Relaxed crystal structures

VCrH3 (Cmme), relaxed in r2SCAN:
{"group": "Cmme", "cell": {"a": 5.981, "b": 5.883, "c": 4.292}, "sites": [["Cr", "4c", 0, 0, 0], ["V", "4f", 0.25, 0.25, 0.5], ["H", "8l", 0.25, 0, 0.2491], ["H", "4g", 0, 0.25, 0.2577]]}

TaVH3 (Cmme), relaxed in r2SCAN:
{"group": "Cmme", "cell": {"a": 6.055, "b": 5.965, "c": 4.454}, "sites": [["Ta", "4c", 0, 0, 0], ["V", "4f", 0.25, 0.25, 0.5], ["H", "8l", 0.25, 0, 0.2681], ["H", "4g", 0, 0.25, 0.2809]]}

TiTaH3 (Cmme), relaxed in r2SCAN:
{"group": "Cmme", "cell": {"a": 5.905, "b": 5.946, "c": 4.85}, "sites": [["Ta", "4c", 0, 0, 0], ["Ti", "4f", 0.25, 0.25, 0.5], ["H", "8l", 0.25, 0, 0.2582], ["H", "4g", 0, 0.25, 0.2572]]}

HfVH3 (P4/nmm), relaxed in r2SCAN:
{"group": "P4/nmm", "origin": 2, "cell": {"a": 3.235, "c": 7.928}, "sites": [["Hf", "2c", 0.25, 0.25, 0.1577], ["V", "2c", 0.25, 0.25, 0.5872], ["H", "2a", 0.75, 0.25, 0], ["H", "4f", 0.75, 0.25, 0.3027]]}

TiVH3 (Pmm2), relaxed in r2SCAN:
{"group": "Pmm2", "cell": {"a": 3.116, "b": 3.112, "c": 7.945}, "sites": [["Ti", "1a", 0, 0, 0.135], ["Ti", "1d", 0.5, 0.5, 0.8528], ["V", "1d", 0.5, 0.5, 0.3957], ["V", "1a", 0, 0, 0.6153], ["H", "1b", 0, 0.5, -0.0025], ["H", "1c", 0.5, 0, -0.0051], ["H", "1b", 0, 0.5, 0.2649], ["H", "1c", 0.5, 0, 0.275], ["H", "1b", 0, 0.5, 0.5022], ["H", "1b", 0, 0.5, 0.7343]]}

TaVH3 (P4/nmm), relaxed in r2SCAN:
{"group": "P4/nmm", "origin": 2, "cell": {"a": 2.979, "c": 8.827}, "sites": [["V", "2c", 0.25, 0.25, 0.1112], ["Ta", "2c", 0.25, 0.25, 0.6227], ["H", "2a", 0.75, 0.25, 0], ["H", "4f", 0.75, 0.25, 0.2331]]}
